Relaxed structures from a DFT study of Ni at the coincidence interface of Mo(001) with TiN(001)

They can include metastable forms and reference structures, such as a clean host or a free molecule. Learned potentials proposed many of the starting structures, and made any amorphous part.

A periodic cell (Mo73N36NiTi36), relaxed in r2SCAN with the first 26 atoms held:
146
Lattice="6.3013 6.3013 0 -6.3013 6.3013 0 -0.3913 -0.3913 23.6406" pbc="T T T"
Ti 0.128 2.231 19.224
N -2.032 6.373 19.151
Ti 2.118 4.221 19.257
N -4.114 4.291 19.339
Ti 0.077 6.375 19.267
Ti -2.03 8.482 19.267
Ti 2.101 8.51 19.252
Ti 0.106 10.506 19.252
Ti -2.035 4.213 19.351
N 0.045 4.298 19.352
N 4.235 4.281 19.358
N 2.178 6.338 19.358
Ti -4.191 6.37 19.351
Ti 4.269 6.372 19.354
N 0.043 8.448 19.354
N -4.107 8.45 19.352
N 0.029 0.049 19.465
N -2.054 2.132 19.465
Mo -3.588 4.816 21.495
Mo -0.289 4.812 21.5
Mo 2.977 5.08 21.509
Mo -3.592 8.115 21.5
Mo -0.277 8.128 21.508
Mo -0.518 1.585 21.584
Mo 3.044 7.966 21.555
Mo -0.438 11.449 21.555
Mo 0.068 2.17 0.999
Mo -3.088 5.317 0.99
Mo 0.054 5.321 0.98
Mo 3.194 5.298 0.991
Mo -3.082 8.459 0.982
Mo 0.048 8.453 0.983
Mo 3.191 8.469 1.002
Mo 0.064 11.596 1.002
Mo -1.52 3.744 2.54
Mo 1.634 3.737 2.532
Mo -4.662 6.884 2.54
Mo -1.517 6.886 2.519
Mo 1.625 6.883 2.537
Mo -1.52 10.029 2.537
Mo 1.63 10.034 2.546
Mo 4.781 6.884 2.587
Mo 0.057 2.162 4.131
Mo 0.056 5.32 4.143
Mo -3.086 8.46 4.145
Mo -3.094 5.31 4.156
Mo 3.204 5.307 4.156
Mo 0.054 8.46 4.165
Mo 3.197 8.461 4.153
Mo 0.057 11.602 4.152
Mo -1.529 3.745 5.69
Mo 1.642 3.745 5.688
Mo -4.661 6.875 5.689
Mo -1.519 6.886 5.716
Mo 1.634 6.884 5.719
Mo 4.769 6.873 5.705
Mo -1.52 10.039 5.72
Mo 1.631 10.036 5.723
Mo 0.057 2.16 7.204
Mo -3.093 5.31 7.321
Mo 3.206 5.308 7.318
Mo 0.057 5.357 7.301
Mo -3.047 8.461 7.3
Mo 0.055 8.459 7.33
Mo 3.161 8.461 7.299
Mo 0.057 11.565 7.3
Mo -1.398 3.617 8.749
Mo -4.788 7.005 8.749
Mo 1.515 3.617 8.75
Mo 4.903 7.005 8.755
Mo -1.566 6.838 8.903
Mo 1.68 6.836 8.899
Mo -1.568 10.085 8.901
Mo 1.683 10.084 8.898
Ni 0.057 8.462 10.129
Mo 0.057 2.155 10.564
Mo 0.062 5.735 10.639
Mo -2.673 8.464 10.637
Mo 2.78 8.459 10.642
Mo 0.059 11.185 10.641
Mo -2.18 4.39 10.989
Mo 2.292 4.397 10.992
Mo -4.014 6.226 10.991
Mo 4.128 6.23 10.998
Ti 0.06 8.464 12.5
N 0.058 6.361 12.79
N -2.044 8.463 12.788
N 2.16 8.46 12.804
N 0.056 10.564 12.804
N 0.055 2.158 12.882
Ti 0.056 0.113 12.964
Ti -1.991 2.16 12.964
Ti 2.105 2.164 12.967
Ti -4.199 4.205 12.999
Ti 0.06 4.207 12.965
N -2.044 4.262 13.012
N 2.16 4.263 13.021
N -4.143 6.361 13.012
Ti -1.987 6.417 12.985
Ti 2.105 6.416 12.999
N 4.259 6.362 13.026
Ti -1.988 10.51 12.997
Ti -2.04 4.256 15.037
Ti -4.149 6.363 15.038
N -2.045 6.36 15.034
Ti 0.06 6.39 15.032
Ti -2.013 8.465 15.033
N 0.059 8.463 15.018
N -2.054 2.161 15.078
Ti 0.058 2.161 15.114
N -4.141 4.264 15.063
N 0.056 4.274 15.066
Ti 2.155 4.258 15.057
N 4.259 4.265 15.064
N -6.244 6.351 15.079
N 2.162 6.363 15.064
Ti 4.264 6.366 15.057
N -4.131 8.46 15.066
Ti 2.13 8.464 15.058
Ti 0.057 10.534 15.057
Ti 0.041 0.058 17.242
Ti -2.046 2.144 17.242
N 0.056 2.16 17.187
N -2.045 4.25 17.201
Ti -4.127 4.279 17.174
Ti 0.039 4.281 17.194
N 2.159 4.262 17.18
Ti 4.259 4.288 17.195
N -4.155 6.361 17.201
Ti -2.049 6.354 17.181
N 0.065 6.365 17.173
Ti 2.183 6.362 17.193
N 4.262 6.366 17.221
Ti -4.124 8.443 17.194
N -2.04 8.47 17.173
Ti 0.046 8.451 17.195
N 2.159 8.464 17.176
N 0.059 10.563 17.175
Mo 1.241 3.345 22.996
Mo -1.909 3.367 23.034
Mo -5.039 6.496 23.032
Mo -1.912 6.494 22.952
Mo 1.222 6.499 22.993
Mo -1.906 9.628 22.994
Mo 1.232 9.636 23.003
Mo 4.384 6.488 23.182

A periodic cell (Mo73N36NiTi36), relaxed in r2SCAN with the first 26 atoms held:
146
Lattice="6.3013 6.3013 0 -6.3013 6.3013 0 -0.3913 -0.3913 23.6406" pbc="T T T"
Ti 0.128 2.231 19.224
N -2.032 6.373 19.151
Ti 2.118 4.221 19.257
N -4.114 4.291 19.339
Ti 0.077 6.375 19.267
Ti -2.03 8.482 19.267
Ti 2.101 8.51 19.252
Ti 0.106 10.506 19.252
Ti -2.035 4.213 19.351
N 0.045 4.298 19.352
N 4.235 4.281 19.358
N 2.178 6.338 19.358
Ti -4.191 6.37 19.351
Ti 4.269 6.372 19.354
N 0.043 8.448 19.354
N -4.107 8.45 19.352
N 0.029 0.049 19.465
N -2.054 2.132 19.465
Mo -3.588 4.816 21.495
Mo -0.289 4.812 21.5
Mo 2.977 5.08 21.509
Mo -3.592 8.115 21.5
Mo -0.277 8.128 21.508
Mo -0.518 1.585 21.584
Mo 3.044 7.966 21.555
Mo -0.438 11.449 21.555
Mo 0.077 2.16 1
Mo -3.08 5.309 0.984
Mo 0.065 5.313 0.977
Mo 3.204 5.288 0.988
Mo -3.073 8.45 0.978
Mo 0.056 8.444 0.978
Mo 3.199 8.458 1
Mo 0.073 11.586 0.999
Mo -1.507 3.73 2.535
Mo 1.646 3.722 2.53
Mo -4.65 6.87 2.542
Mo -1.506 6.875 2.511
Mo 1.637 6.869 2.535
Mo -1.509 10.017 2.54
Mo 1.641 10.022 2.537
Mo 4.794 6.87 2.586
Mo 0.074 2.144 4.139
Mo -3.077 5.293 4.146
Mo 0.074 5.301 4.135
Mo 3.221 5.291 4.148
Mo -3.075 8.443 4.136
Mo 0.069 8.446 4.142
Mo 3.217 8.442 4.144
Mo 0.073 11.59 4.144
Mo -1.498 3.713 5.677
Mo 1.662 3.72 5.686
Mo -4.647 6.859 5.698
Mo -1.5 6.86 5.69
Mo 1.655 6.862 5.708
Mo 4.795 6.852 5.704
Mo -1.503 10.019 5.728
Mo 1.654 10.015 5.694
Mo 0.089 2.127 7.24
Mo -3.066 5.281 7.323
Mo 0.078 5.318 7.294
Mo 3.223 5.29 7.313
Mo -3.053 8.417 7.297
Mo 0.074 8.439 7.263
Mo 3.198 8.437 7.292
Mo 0.097 11.569 7.3
Mo -1.404 3.622 8.764
Mo 1.535 3.578 8.757
Mo -1.54 6.815 8.827
Mo 4.939 6.983 8.761
Mo 1.708 10.058 8.821
Mo 1.735 6.782 8.907
Mo -4.645 6.862 8.883
Mo -1.601 10.114 8.933
Mo 0.046 8.481 10.028
Mo -2.84 8.396 10.493
Mo 0.121 11.35 10.498
Mo 0.043 2.163 10.576
Mo 0.032 5.682 10.637
Mo 2.842 8.491 10.635
Mo -2.31 4.519 10.913
Mo 2.29 4.377 11.002
Mo 4.145 6.224 11.007
Ni -4.165 6.378 11.262
Ti 0.069 8.452 12.601
N 0.041 6.348 12.822
N -2.071 8.458 12.816
N 2.172 8.476 12.837
N 0.059 10.591 12.835
N 0.043 2.167 12.888
Ti 0.059 0.108 12.982
Ti -2.006 2.194 12.957
Ti 2.105 2.159 12.986
Ti 0.024 4.221 12.961
Ti -4.218 4.257 12.979
N -2.077 4.295 12.969
N 2.149 4.265 13.018
Ti -2.04 6.435 12.969
Ti 2.1 6.422 12.993
N 4.255 6.371 13.022
Ti -1.971 10.49 12.956
N -4.162 6.376 13.106
Ti -2.056 4.27 15.026
N -2.047 6.369 15.026
Ti 0.055 6.389 15.036
Ti -2.022 8.473 15.048
N 0.055 8.468 15.015
N 0.046 0.059 15.087
N -2.061 2.17 15.073
Ti 0.046 2.173 15.113
N 2.16 2.17 15.073
N -4.15 4.266 15.055
N 0.046 4.28 15.061
Ti 2.153 4.264 15.05
N 4.256 4.267 15.053
Ti -4.152 6.368 15.086
N 2.154 6.369 15.058
Ti 4.254 6.367 15.051
Ti 2.132 8.469 15.063
Ti 0.05 10.541 15.074
Ti 0.032 0.062 17.244
Ti -2.049 2.148 17.238
N 0.052 2.164 17.188
Ti -4.124 4.277 17.186
N -2.048 4.254 17.2
Ti 0.033 4.285 17.189
N 2.156 4.266 17.18
Ti 4.255 4.293 17.201
N -4.159 6.364 17.215
Ti -2.046 6.355 17.188
N 0.062 6.368 17.176
Ti 2.181 6.365 17.188
N 4.259 6.37 17.222
Ti -4.127 8.451 17.195
N -2.043 8.473 17.178
Ti 0.042 8.452 17.192
N 2.156 8.466 17.179
N 0.055 10.566 17.181
Mo -1.908 6.487 22.949
Mo 1.247 3.339 22.995
Mo -1.904 3.363 23.031
Mo -5.034 6.49 23.031
Mo 1.227 6.493 22.994
Mo -1.901 9.623 22.996
Mo 1.24 9.631 23
Mo 4.389 6.481 23.18

A periodic cell (Mo73N36NiTi36), relaxed in r2SCAN with the first 26 atoms held:
146
Lattice="6.3013 6.3013 0 -6.3013 6.3013 0 -0.3913 -0.3913 23.6406" pbc="T T T"
Ti 0.128 2.231 19.224
N -2.032 6.373 19.151
Ti 2.118 4.221 19.257
N -4.114 4.291 19.339
Ti 0.077 6.375 19.267
Ti -2.03 8.482 19.267
Ti 2.101 8.51 19.252
Ti 0.106 10.506 19.252
Ti -2.035 4.213 19.351
N 0.045 4.298 19.352
N 4.235 4.281 19.358
N 2.178 6.338 19.358
Ti -4.191 6.37 19.351
Ti 4.269 6.372 19.354
N 0.043 8.448 19.354
N -4.107 8.45 19.352
N 0.029 0.049 19.465
N -2.054 2.132 19.465
Mo -3.588 4.816 21.495
Mo -0.289 4.812 21.5
Mo 2.977 5.08 21.509
Mo -3.592 8.115 21.5
Mo -0.277 8.128 21.508
Mo -0.518 1.585 21.584
Mo 3.044 7.966 21.555
Mo -0.438 11.449 21.555
Mo 0.059 2.164 1.001
Mo -3.096 5.31 0.985
Mo 0.046 5.315 0.978
Mo 3.187 5.292 0.984
Mo 0.041 8.446 0.978
Mo -3.089 8.451 0.98
Mo 3.183 8.462 0.999
Mo 0.057 11.589 0.999
Mo -1.531 3.733 2.538
Mo 1.622 3.726 2.527
Mo -4.674 6.875 2.537
Mo -1.53 6.875 2.518
Mo 1.613 6.876 2.529
Mo -1.53 10.019 2.529
Mo 1.621 10.026 2.549
Mo 4.768 6.872 2.59
Mo 0.043 2.148 4.137
Mo -3.108 5.298 4.146
Mo 0.039 5.304 4.136
Mo 3.19 5.295 4.146
Mo -3.104 8.445 4.136
Mo 0.043 8.449 4.141
Mo 3.187 8.449 4.144
Mo 0.042 11.593 4.144
Mo -1.547 3.723 5.687
Mo 1.614 3.721 5.675
Mo -4.684 6.859 5.685
Mo -1.54 6.867 5.706
Mo 1.615 6.865 5.691
Mo 4.757 6.863 5.715
Mo -1.542 10.023 5.693
Mo 1.617 10.024 5.731
Mo 0.028 2.132 7.237
Mo -3.108 5.299 7.314
Mo 0.036 5.324 7.294
Mo 3.18 5.284 7.319
Mo -3.083 8.442 7.293
Mo 0.037 8.444 7.264
Mo 3.168 8.423 7.297
Mo 0.018 11.576 7.297
Mo -1.417 3.585 8.756
Mo 1.52 3.626 8.765
Mo 1.655 6.816 8.822
Mo -4.82 6.988 8.754
Mo -1.591 10.062 8.824
Mo -1.618 6.79 8.91
Mo 4.761 6.867 8.889
Mo 1.719 10.123 8.931
Mo 0.085 8.491 10.032
Mo 2.957 8.394 10.487
Mo -0.01 11.37 10.477
Mo 0.07 2.178 10.574
Mo 0.092 5.698 10.649
Mo -2.721 8.494 10.638
Mo 2.417 4.526 10.915
Mo -2.179 4.373 11.001
Mo -4.029 6.224 11
Ni 4.281 6.383 11.27
Ti 0.048 8.449 12.61
N 0.074 6.347 12.825
N -2.057 8.477 12.821
N 2.187 8.454 12.836
N 0.051 10.59 12.838
N 0.066 2.167 12.887
Ti 0.053 0.107 12.982
Ti -1.995 2.156 12.983
Ti 2.118 2.196 12.962
Ti -4.219 4.185 12.956
Ti 0.092 4.219 12.961
N -2.035 4.263 13.01
N 2.193 4.295 12.98
N -4.141 6.369 13.01
Ti -1.983 6.421 12.982
Ti 2.16 6.434 12.977
Ti -1.969 10.561 12.974
N 4.275 6.377 13.12
Ti -2.04 4.264 15.033
Ti 2.168 4.27 15.046
Ti -4.14 6.363 15.032
N -2.039 6.366 15.03
Ti 0.065 6.386 15.037
Ti -2.017 8.47 15.037
N 0.064 8.468 15.017
N -2.044 2.17 15.086
Ti 0.07 2.174 15.112
N -4.139 4.265 15.052
N 0.066 4.28 15.061
N -6.233 6.36 15.087
N 2.163 6.371 15.056
Ti 4.266 6.367 15.108
N -4.124 8.469 15.06
Ti 2.138 8.471 15.074
Ti 0.066 10.541 15.075
N -2.033 10.567 15.055
Ti 0.048 0.061 17.244
Ti -2.043 2.15 17.244
N 0.06 2.164 17.188
Ti -4.121 4.283 17.183
N -2.041 4.253 17.202
Ti 0.042 4.285 17.189
N 2.163 4.266 17.178
Ti 4.26 4.287 17.205
N -4.151 6.364 17.202
Ti -2.047 6.358 17.179
N 0.067 6.368 17.176
Ti 2.182 6.363 17.204
N 4.266 6.37 17.236
Ti -4.12 8.447 17.189
N -2.037 8.472 17.175
Ti 0.048 8.452 17.192
N 2.162 8.466 17.182
N 0.061 10.566 17.182
Mo 1.237 3.341 22.995
Mo -1.914 3.363 23.031
Mo -5.043 6.492 23.03
Mo -1.917 6.49 22.951
Mo 1.218 6.493 22.99
Mo -1.912 9.625 22.99
Mo 1.228 9.633 23.008
Mo 4.381 6.485 23.181

A periodic cell (Mo73N36NiTi36), relaxed in r2SCAN with the first 26 atoms held:
146
Lattice="6.3013 6.3013 0 -6.3013 6.3013 0 -0.3913 -0.3913 23.6406" pbc="T T T"
Ti 0.128 2.231 19.224
N -2.032 6.373 19.151
Ti 2.118 4.221 19.257
N -4.114 4.291 19.339
Ti 0.077 6.375 19.267
Ti -2.03 8.482 19.267
Ti 2.101 8.51 19.252
Ti 0.106 10.506 19.252
Ti -2.035 4.213 19.351
N 0.045 4.298 19.352
N 4.235 4.281 19.358
N 2.178 6.338 19.358
Ti -4.191 6.37 19.351
Ti 4.269 6.372 19.354
N 0.043 8.448 19.354
N -4.107 8.45 19.352
N 0.029 0.049 19.465
N -2.054 2.132 19.465
Mo -3.588 4.816 21.495
Mo -0.289 4.812 21.5
Mo 2.977 5.08 21.509
Mo -3.592 8.115 21.5
Mo -0.277 8.128 21.508
Mo -0.518 1.585 21.584
Mo 3.044 7.966 21.555
Mo -0.438 11.449 21.555
Mo 0.077 2.181 1.001
Mo -3.077 5.328 0.986
Mo 0.064 5.331 0.978
Mo 3.203 5.306 0.986
Mo -3.073 8.468 0.98
Mo 0.058 8.463 0.979
Mo 3.2 8.479 1.001
Mo 0.074 11.605 1.001
Mo 1.646 3.75 2.535
Mo -1.506 3.757 2.538
Mo -4.649 6.897 2.538
Mo -1.506 6.899 2.523
Mo 1.636 6.896 2.53
Mo -1.508 10.04 2.531
Mo 1.644 10.049 2.545
Mo 4.795 6.899 2.583
Mo 0.076 2.179 4.139
Mo -3.078 5.327 4.147
Mo 0.072 5.333 4.136
Mo 3.222 5.326 4.147
Mo -3.073 8.477 4.137
Mo 0.07 8.475 4.142
Mo 3.219 8.482 4.145
Mo 0.076 11.623 4.145
Mo -1.502 3.766 5.688
Mo 1.66 3.764 5.7
Mo -4.64 6.902 5.687
Mo -1.502 6.903 5.726
Mo 1.659 6.906 5.693
Mo 4.803 6.906 5.693
Mo -1.498 10.064 5.695
Mo 1.655 10.06 5.712
Mo 0.092 2.196 7.239
Mo -3.073 5.33 7.317
Mo 3.236 5.338 7.321
Mo 0.1 5.354 7.299
Mo -3.05 8.505 7.299
Mo 0.077 8.481 7.263
Mo 3.201 8.485 7.293
Mo 0.082 11.607 7.295
Mo -1.357 3.643 8.757
Mo 1.708 6.863 8.826
Mo -4.762 7.046 8.755
Mo 4.899 7.003 8.768
Mo -1.54 10.111 8.829
Mo 1.658 3.761 8.889
Mo -1.593 6.813 8.936
Mo 1.741 10.143 8.905
Mo 0.053 8.454 10.026
Mo 0.123 5.572 10.498
Mo -2.836 8.528 10.495
Mo 0.044 2.143 10.577
Mo 2.844 8.433 10.635
Mo 0.033 11.249 10.633
Mo 4.003 6.107 10.92
Mo -2.159 4.397 11
Mo -4.01 6.248 11.002
Ni 2.142 4.247 11.265
Ti 0.07 8.474 12.603
N 0.063 6.334 12.818
N 2.173 8.445 12.838
N -2.071 8.468 12.815
N 0.041 10.578 12.837
N 0.045 2.149 12.888
Ti -1.969 6.436 12.947
Ti 0.023 0.099 12.957
Ti -2.005 2.128 12.956
Ti 2.108 2.168 12.986
Ti -4.203 4.201 12.994
Ti 0.063 4.211 12.984
N -2.045 4.253 13.01
N 4.228 6.331 12.983
N -4.152 6.36 13.011
Ti 2.088 6.366 12.977
Ti -2.039 10.492 12.977
N 2.147 4.25 13.113
Ti -2.048 4.255 15.032
Ti -4.15 6.355 15.032
N -2.046 6.359 15.023
Ti 0.053 6.383 15.048
Ti 4.249 6.352 15.046
Ti -2.021 8.459 15.047
N 0.055 8.459 15.014
N -2.06 2.151 15.073
Ti 0.046 2.15 15.114
N -4.147 4.258 15.057
N 0.046 4.265 15.073
Ti 2.151 4.255 15.103
N 4.257 4.256 15.056
N -6.253 6.345 15.074
N 2.153 6.36 15.056
N -4.14 8.451 15.073
Ti 2.132 8.46 15.062
Ti 0.054 10.536 15.062
Ti 0.035 0.055 17.238
Ti -2.049 2.138 17.238
N 0.053 2.157 17.188
N -2.048 4.246 17.203
Ti -4.127 4.277 17.171
Ti 0.028 4.279 17.196
N 2.156 4.259 17.194
Ti 4.262 4.29 17.203
N -4.159 6.357 17.203
Ti -2.054 6.352 17.185
N 0.062 6.362 17.179
Ti 2.185 6.366 17.202
N 4.259 6.363 17.22
Ti -4.127 8.433 17.195
Ti 0.042 8.446 17.19
N -2.043 8.468 17.179
N 2.156 8.461 17.179
N 0.057 10.56 17.179
Mo -1.904 3.372 23.031
Mo 1.247 3.351 22.996
Mo -5.034 6.501 23.03
Mo -1.908 6.498 22.956
Mo 1.227 6.503 22.991
Mo -1.902 9.633 22.992
Mo 1.237 9.641 23.007
Mo 4.388 6.491 23.18

A periodic cell (Mo73N36NiTi36), relaxed in r2SCAN with the first 26 atoms held:
146
Lattice="6.3013 6.3013 0 -6.3013 6.3013 0 -0.3913 -0.3913 23.6406" pbc="T T T"
Ti 0.128 2.231 19.224
N -2.032 6.373 19.151
Ti 2.118 4.221 19.257
N -4.114 4.291 19.339
Ti 0.077 6.375 19.267
Ti -2.03 8.482 19.267
Ti 2.101 8.51 19.252
Ti 0.106 10.506 19.252
Ti -2.035 4.213 19.351
N 0.045 4.298 19.352
N 4.235 4.281 19.358
N 2.178 6.338 19.358
Ti -4.191 6.37 19.351
Ti 4.269 6.372 19.354
N 0.043 8.448 19.354
N -4.107 8.45 19.352
N 0.029 0.049 19.465
N -2.054 2.132 19.465
Mo -3.588 4.816 21.495
Mo -0.289 4.812 21.5
Mo 2.977 5.08 21.509
Mo -3.592 8.115 21.5
Mo -0.277 8.128 21.508
Mo -0.518 1.585 21.584
Mo 3.044 7.966 21.555
Mo -0.438 11.449 21.555
Mo 0.106 2.171 0.992
Mo -3.05 5.318 0.981
Mo 0.093 5.321 0.977
Mo 3.232 5.296 0.984
Mo -3.043 8.458 0.976
Mo 0.088 8.453 0.98
Mo 3.228 8.469 1
Mo 0.102 11.596 0.999
Mo -1.466 3.745 2.532
Mo 1.688 3.736 2.523
Mo -4.607 6.884 2.531
Mo -1.463 6.887 2.515
Mo 1.679 6.884 2.536
Mo -1.465 10.029 2.533
Mo 1.684 10.036 2.544
Mo 4.836 6.882 2.579
Mo 0.131 2.162 4.114
Mo -3.022 5.312 4.137
Mo 0.128 5.321 4.136
Mo 3.277 5.306 4.137
Mo -3.012 8.46 4.136
Mo 0.13 8.46 4.149
Mo 3.271 8.462 4.15
Mo 0.129 11.6 4.144
Mo -1.439 3.745 5.672
Mo 1.727 3.746 5.671
Mo -4.577 6.876 5.672
Mo -1.433 6.887 5.707
Mo 1.725 6.884 5.721
Mo 4.86 6.873 5.688
Mo -1.433 10.037 5.71
Mo 1.723 10.037 5.724
Mo 0.162 2.161 7.178
Mo -2.989 5.311 7.299
Mo 3.31 5.309 7.296
Mo 0.161 5.363 7.29
Mo -2.941 8.462 7.284
Mo 0.165 8.46 7.295
Mo 3.286 8.46 7.289
Mo 0.162 11.561 7.29
Mo 1.624 3.605 8.73
Mo -1.273 3.659 8.718
Mo -4.677 7.019 8.728
Mo 5.028 6.963 8.721
Mo 1.883 6.781 8.924
Mo -1.461 6.853 8.903
Mo -1.466 10.074 8.902
Mo 1.887 10.144 8.925
Mo 0.388 8.465 10.069
Ni 3.449 8.46 10.167
Mo 0.114 2.154 10.525
Mo 0.077 5.697 10.642
Mo 0.068 11.232 10.643
Mo -2.597 8.466 10.686
Mo -2.196 4.46 10.935
Mo 4.109 6.165 10.947
Mo 2.308 4.354 11.009
Mo -3.997 6.27 11.008
Ti 0.008 8.464 12.749
N 0.029 6.333 12.832
N -2.083 8.463 12.843
N 0.026 10.594 12.85
Ti -2.116 2.162 12.865
N 0.009 2.159 12.867
Ti 0.023 0.125 12.968
Ti 2.084 2.163 12.986
Ti -4.232 4.166 12.972
N -2.087 4.25 12.97
Ti 0.026 4.196 12.971
N 2.131 4.258 13.028
N -4.171 6.367 13.02
Ti -2.002 6.398 12.993
N 4.216 6.375 12.985
Ti 2.072 6.457 12.974
N 2.097 8.46 13.02
Ti -2.004 10.53 13.005
Ti -2.074 4.238 15.015
Ti -4.172 6.367 15.039
N -2.066 6.352 15.038
Ti 0.041 6.375 15.038
Ti 4.23 6.384 15.034
Ti -2.053 8.466 15.042
N 0.028 8.464 15.029
N 0.029 0.055 15.076
N -2.075 2.16 15.059
Ti 0.024 2.162 15.108
N 2.14 2.159 15.074
N -4.168 4.264 15.062
N 0.027 4.268 15.063
Ti 2.129 4.254 15.058
N 4.238 4.273 15.067
N 2.135 6.363 15.062
Ti 2.115 8.464 15.109
Ti 0.039 10.549 15.062
Ti 0.025 0.06 17.237
N 0.042 2.161 17.183
N -2.057 4.248 17.197
Ti -4.136 4.284 17.189
Ti 0.023 4.279 17.189
N 2.145 4.263 17.183
Ti 4.246 4.291 17.197
N -4.168 6.361 17.206
Ti -2.064 6.353 17.184
N 0.053 6.362 17.178
Ti 2.174 6.362 17.206
N 4.25 6.369 17.217
Ti -4.135 8.442 17.193
N -2.054 8.47 17.177
Ti 0.03 8.451 17.195
N 2.146 8.463 17.202
N 0.046 10.566 17.181
Ti -2.057 2.144 17.254
Mo 1.263 3.348 22.993
Mo -1.89 3.367 23.03
Mo -5.021 6.496 23.027
Mo -1.893 6.493 22.95
Mo 1.239 6.499 22.994
Mo -1.886 9.627 22.992
Mo 1.253 9.635 23.006
Mo 4.401 6.488 23.179

A periodic cell (Mo73N36NiTi36), relaxed in r2SCAN with the first 26 atoms held:
146
Lattice="6.3013 6.3013 0 -6.3013 6.3013 0 -0.3913 -0.3913 23.6406" pbc="T T T"
Ti 0.128 2.231 19.224
N -2.032 6.373 19.151
Ti 2.118 4.221 19.257
N -4.114 4.291 19.339
Ti 0.077 6.375 19.267
Ti -2.03 8.482 19.267
Ti 2.101 8.51 19.252
Ti 0.106 10.506 19.252
Ti -2.035 4.213 19.351
N 0.045 4.298 19.352
N 4.235 4.281 19.358
N 2.178 6.338 19.358
Ti -4.191 6.37 19.351
Ti 4.269 6.372 19.354
N 0.043 8.448 19.354
N -4.107 8.45 19.352
N 0.029 0.049 19.465
N -2.054 2.132 19.465
Mo -3.588 4.816 21.495
Mo -0.289 4.812 21.5
Mo 2.977 5.08 21.509
Mo -3.592 8.115 21.5
Mo -0.277 8.128 21.508
Mo -0.518 1.585 21.584
Mo 3.044 7.966 21.555
Mo -0.438 11.449 21.555
Mo 0.068 2.133 0.995
Mo -3.088 5.28 0.982
Mo 0.055 5.285 0.976
Mo 3.195 5.26 0.982
Mo -3.081 8.42 0.978
Mo 0.048 8.414 0.978
Mo 3.189 8.43 1
Mo 0.064 11.557 0.996
Mo -1.522 3.69 2.532
Mo 1.635 3.682 2.524
Mo -4.663 6.828 2.531
Mo -1.519 6.833 2.518
Mo 1.624 6.829 2.536
Mo -1.52 9.974 2.532
Mo 1.628 9.979 2.542
Mo 4.779 6.828 2.578
Mo 0.058 2.089 4.115
Mo -3.097 5.239 4.137
Mo 0.055 5.246 4.141
Mo 3.206 5.236 4.138
Mo -3.084 8.389 4.136
Mo 0.055 8.385 4.148
Mo 3.195 8.389 4.145
Mo 0.057 11.528 4.144
Mo -1.53 3.654 5.671
Mo 1.642 3.655 5.67
Mo -4.663 6.79 5.673
Mo -1.522 6.793 5.717
Mo 1.633 6.792 5.72
Mo 4.768 6.788 5.688
Mo 1.629 9.948 5.713
Mo -1.519 9.95 5.711
Mo 0.056 2.054 7.179
Mo -3.094 5.207 7.299
Mo 0.056 5.232 7.291
Mo 3.204 5.204 7.296
Mo 0.054 8.347 7.294
Mo -3.042 8.355 7.29
Mo 3.153 8.354 7.289
Mo 0.056 11.46 7.285
Mo -1.443 3.492 8.715
Mo 1.555 3.49 8.718
Mo -4.801 6.895 8.729
Mo 4.913 6.895 8.734
Mo -1.62 6.638 8.928
Mo 1.732 6.634 8.925
Mo -1.555 9.983 8.903
Mo 1.668 9.981 8.898
Mo 0.058 8.139 10.072
Ni 0.055 5.064 10.169
Mo 0.053 2.093 10.523
Mo -2.714 8.45 10.639
Mo 2.827 8.447 10.64
Mo 0.061 11.109 10.692
Mo -2.244 4.404 10.938
Mo 2.358 4.41 10.939
Mo -4.054 6.207 11.008
Mo 4.169 6.21 11.015
N -2.072 8.492 12.833
Ti 0.06 8.515 12.757
N 2.19 8.49 12.849
N 0.056 2.202 12.866
Ti 0.062 4.328 12.876
N 0.057 10.604 12.861
Ti 0.057 0.134 12.983
Ti -1.98 2.192 12.969
Ti 2.094 2.194 12.972
Ti -4.178 4.22 13.007
N -2.03 4.304 12.972
N 2.148 4.305 12.98
N -4.148 6.388 13.019
Ti -1.944 6.449 12.962
N 0.06 6.427 13
Ti 2.066 6.449 12.971
N 4.265 6.389 13.032
Ti -2.008 10.524 13.004
Ti -2.022 4.289 15.016
N 0.057 4.293 15.045
Ti 2.138 4.291 15.035
Ti -4.153 6.387 15.04
N -2.044 6.387 15.033
Ti -2.027 8.483 15.038
N 0.06 8.494 15.027
N 0.059 0.079 15.088
N -2.047 2.189 15.075
Ti 0.058 2.193 15.108
N 2.165 2.188 15.062
N -4.132 4.285 15.068
N 4.252 4.285 15.067
Ti 0.063 6.405 15.089
N 2.162 6.388 15.062
Ti 4.267 6.389 15.06
Ti 2.145 8.482 15.063
Ti 0.059 10.573 15.067
Ti 0.04 0.069 17.241
Ti -2.045 2.157 17.238
N 0.057 2.174 17.183
Ti -4.122 4.292 17.18
N -2.043 4.262 17.197
Ti 0.039 4.292 17.203
N 2.157 4.275 17.176
Ti 4.257 4.302 17.197
N -4.155 6.374 17.205
Ti -2.055 6.364 17.191
N 0.065 6.377 17.198
Ti 2.19 6.373 17.208
N 4.264 6.379 17.224
Ti -4.125 8.459 17.188
N -2.043 8.482 17.179
Ti 0.046 8.465 17.194
N 2.162 8.475 17.181
N 0.059 10.577 17.18
Mo 1.239 3.325 22.992
Mo -1.909 3.35 23.031
Mo -5.037 6.476 23.029
Mo -1.912 6.473 22.951
Mo 1.222 6.477 22.991
Mo -1.907 9.608 22.99
Mo 1.234 9.614 23.002
Mo 4.383 6.469 23.179
